Relaxed surfaces of O10Be10Cu5Ga2Co3 (P3m1)

Miller indices refer to the conventional cell with roughly a = 2.7 Å, c = 43.4 Å. A slab's termination, or an adsorbate's site, needn't be the most stable one. Unless it was free, the lattice is the bulk crystal's, which may come from another functional.

A (0001) slab (10 Be, 3 Co, 5 Cu, 2 Ga and 10 O atoms, net moment 5.8 μB), relaxed in r2SCAN with the first 23 atoms held:
30
Lattice="2.6649 0 0 -1.3324 2.3079 0 0 0 54.876" pbc="T T F"
O 0 0 11.438
Be 0 1.539 11.96
O 0 1.539 13.63
Be 0 0 14.152
O 0 0 15.821
Be 0 1.539 16.344
O 0 1.539 18.013
Be 0 0 18.536
O 0 0 20.205
Be 0 1.539 20.728
O 0 1.539 22.397
Be 0 0 22.92
O 0 0 24.59
Be 0 1.539 25.111
O 0 1.539 26.786
Be 0 0 27.336
Cu 0 1.539 29.493
Cu 0 0 31.485
Cu 1.332 0.769 33.468
Cu 0 1.539 35.458
Cu 0 0 37.444
Ga 1.332 0.769 39.523
Ga 1.332 0.769 42.103
O 0 0 7.162
Be 0 1.539 7.498
O 0 1.539 9.264
Be 0 0 9.751
Co 0 0 44.097
Co 0 1.539 45.987
Co 0 0 47.807
